Relaxed structures: Pnnm FeSe2(001) on P63/mmc WSe2(0001)

2 cells of FeSe2(001) on 6 of WSe2(0001), with [010] along [1-100]; the film is strained by +3.7% and −0.5% in the plane and −1.1% along its normal. The learned potential PET-MAD placed the film on the substrate, for up to three pairs of terminations. DFT then relaxed up to 6 Å on each side of the interface, with the rest of the substrate held and the rest of the film rigid, and the same atoms of each slab alone.

The interface (26 Fe, 100 Se and 24 W atoms), relaxed in r2SCAN+rVV10:
150
Lattice="0 5.7146 0 -9.8979 0 0 0 0 60.48" pbc="T T F"
Se -8.242 0.946 6.53
Se -4.942 0.946 6.53
Se -1.643 0.946 6.53
Se -9.892 3.803 6.53
Se -6.592 3.803 6.53
Se -3.293 3.803 6.53
W -9.894 1.898 8.193
W -6.595 1.898 8.193
W -3.296 1.898 8.193
W -8.245 4.755 8.193
W -4.945 4.755 8.193
W -1.646 4.755 8.193
Se -8.245 0.945 9.854
Se -4.945 0.945 9.854
Se -1.646 0.945 9.854
Se -9.894 3.803 9.854
Se -6.595 3.803 9.854
Se -3.296 3.803 9.854
Se -6.599 1.905 13.17
Se -3.299 1.905 13.17
Se 0 1.905 13.17
Se -8.248 4.762 13.17
Se -4.949 4.762 13.17
Se -1.65 4.762 13.17
W -8.248 0.952 14.836
W -4.949 0.952 14.836
W -1.65 0.952 14.836
W -6.599 3.81 14.836
W -3.299 3.81 14.836
W 0 3.81 14.836
Se -6.599 1.905 16.502
Se -3.299 1.905 16.502
Se 0 1.905 16.502
Se -8.248 4.762 16.502
Se -4.949 4.762 16.502
Se -1.65 4.762 16.502
Se -8.248 0.952 19.711
Se -4.949 0.952 19.711
Se -1.65 0.952 19.711
Se -6.599 3.81 19.711
Se -3.299 3.81 19.711
Se 0 3.81 19.711
W -6.599 1.905 21.378
W -3.299 1.905 21.378
W 0 1.905 21.378
W -8.248 4.762 21.378
W -4.949 4.762 21.378
W -1.65 4.762 21.378
Se -8.248 0.952 23.044
Se -4.949 0.952 23.044
Se -1.65 0.952 23.044
Se -6.599 3.81 23.044
Se -3.299 3.81 23.044
Se 0 3.81 23.044
Se -6.612 1.932 26.26
Se -3.315 1.924 26.265
Se -0.019 1.923 26.262
Se -8.267 4.781 26.265
Se -4.958 4.783 26.273
Se -1.668 4.768 26.273
W -8.262 0.973 27.924
W -4.964 0.977 27.931
W -1.668 0.961 27.927
W -6.616 3.838 27.929
W -3.314 3.821 27.944
W -0.014 3.826 27.937
Se -6.619 1.941 29.578
Se -3.308 1.908 29.595
Se -0.017 1.911 29.578
Se -8.264 4.79 29.607
Se -4.968 4.79 29.608
Se -1.662 4.771 29.615
Se -1.41 1.181 32.798
Se -9.328 2.736 32.834
Se -4.414 2.71 32.818
Se -6.386 1.121 32.856
Fe -5.39 4.779 33.122
Fe -0.43 4.81 33.103
Fe -7.859 1.933 34.601
Fe -2.908 1.94 34.573
Se -1.864 4.034 34.646
Se -6.816 4.024 34.672
Se -8.906 5.562 34.664
Se -3.95 5.556 34.654
Se -6.438 1.196 36.375
Se -1.493 1.2 36.364
Se -9.279 2.677 36.373
Se -4.323 2.676 36.366
Fe -5.381 4.794 36.403
Fe -0.438 4.795 36.396
Fe -7.856 1.937 38.14
Fe -2.907 1.937 38.14
Se -6.811 4.053 38.141
Se -1.862 4.053 38.141
Se -8.909 5.537 38.142
Se -3.96 5.537 38.142
Se -6.431 1.198 39.907
Se -1.482 1.198 39.907
Se -9.283 2.678 39.906
Se -4.334 2.678 39.906
Fe -5.388 4.795 39.908
Fe -0.439 4.795 39.908
Fe -7.856 1.937 41.673
Fe -2.907 1.937 41.673
Se -6.811 4.053 41.673
Se -1.862 4.053 41.673
Se -8.909 5.537 41.674
Se -3.96 5.537 41.674
Se -6.431 1.198 43.439
Se -1.482 1.198 43.439
Se -9.283 2.678 43.438
Se -4.334 2.678 43.438
Fe -5.388 4.795 43.44
Fe -0.439 4.795 43.44
Fe -7.856 1.937 45.205
Fe -2.907 1.937 45.205
Se -6.811 4.053 45.206
Se -1.862 4.053 45.206
Se -8.909 5.537 45.206
Se -3.96 5.537 45.206
Se -6.431 1.198 46.972
Se -1.482 1.198 46.972
Se -9.283 2.678 46.971
Se -4.334 2.678 46.971
Fe -5.388 4.795 46.973
Fe -0.439 4.795 46.973
Fe -7.856 1.937 48.737
Fe -2.907 1.937 48.737
Se -6.811 4.053 48.738
Se -1.862 4.053 48.738
Se -8.909 5.537 48.739
Se -3.96 5.537 48.739
Se -6.441 1.198 50.505
Se -1.492 1.198 50.505
Se -9.278 2.673 50.504
Se -4.329 2.673 50.504
Fe -5.385 4.792 50.493
Fe -0.436 4.792 50.493
Se -6.841 4.019 52.213
Se -1.892 4.019 52.213
Se -8.877 5.566 52.217
Se -3.928 5.566 52.217
Fe -7.856 1.935 52.284
Fe -2.906 1.935 52.284
Fe -5.387 4.792 53.714
Fe -0.438 4.792 53.714
Se -6.358 1.132 54.034
Se -1.409 1.132 54.034
Se -9.359 2.741 54.039
Se -4.41 2.741 54.039

The strained slab of Pnnm FeSe2(001) alone (26 Fe and 52 Se atoms), relaxed in r2SCAN+rVV10:
78
Lattice="0 5.7146 0 -9.8979 0 0 0 0 34.56" pbc="T T F"
Se -6.362 1.151 6.63
Se -1.412 1.152 6.631
Se -9.338 2.721 6.629
Se -4.39 2.72 6.631
Fe -5.375 4.793 6.98
Fe -0.426 4.793 6.98
Fe -7.85 1.936 8.42
Fe -2.901 1.936 8.421
Se -6.808 4.023 8.507
Se -1.859 4.023 8.507
Se -8.893 5.564 8.508
Se -3.944 5.564 8.508
Se -6.434 1.198 10.207
Se -1.484 1.197 10.208
Se -9.267 2.674 10.207
Se -4.318 2.675 10.208
Fe -5.376 4.794 10.245
Fe -0.427 4.793 10.245
Fe -7.848 1.936 11.982
Fe -2.899 1.936 11.982
Se -6.803 4.052 11.982
Se -1.854 4.052 11.982
Se -8.901 5.536 11.983
Se -3.952 5.536 11.983
Se -6.423 1.197 13.748
Se -1.474 1.197 13.748
Se -9.275 2.677 13.748
Se -4.326 2.677 13.748
Fe -5.38 4.794 13.749
Fe -0.431 4.794 13.749
Fe -7.848 1.936 15.514
Fe -2.899 1.936 15.514
Se -6.803 4.052 15.515
Se -1.854 4.052 15.515
Se -8.901 5.536 15.515
Se -3.952 5.536 15.515
Se -6.423 1.197 17.281
Se -1.474 1.197 17.281
Se -9.275 2.677 17.28
Se -4.326 2.677 17.28
Fe -5.38 4.794 17.282
Fe -0.431 4.794 17.282
Fe -7.848 1.936 19.047
Fe -2.899 1.936 19.047
Se -6.803 4.052 19.047
Se -1.854 4.052 19.047
Se -8.901 5.536 19.048
Se -3.952 5.536 19.048
Se -6.423 1.197 20.813
Se -1.474 1.197 20.813
Se -9.275 2.677 20.812
Se -4.326 2.677 20.812
Fe -5.38 4.794 20.814
Fe -0.431 4.794 20.814
Fe -7.848 1.936 22.579
Fe -2.899 1.936 22.579
Se -6.803 4.052 22.579
Se -1.854 4.052 22.579
Se -8.901 5.536 22.58
Se -3.952 5.536 22.58
Se -6.433 1.197 24.347
Se -1.484 1.197 24.347
Se -9.27 2.672 24.345
Se -4.321 2.672 24.345
Fe -5.377 4.791 24.335
Fe -0.428 4.791 24.335
Fe -7.848 1.934 26.125
Fe -2.899 1.934 26.125
Se -6.833 4.018 26.055
Se -1.885 4.018 26.055
Se -8.869 5.565 26.058
Se -3.92 5.565 26.058
Fe -5.379 4.791 27.555
Fe -0.43 4.791 27.555
Se -6.35 1.131 27.875
Se -1.401 1.131 27.875
Se -9.351 2.74 27.88
Se -4.402 2.74 27.88
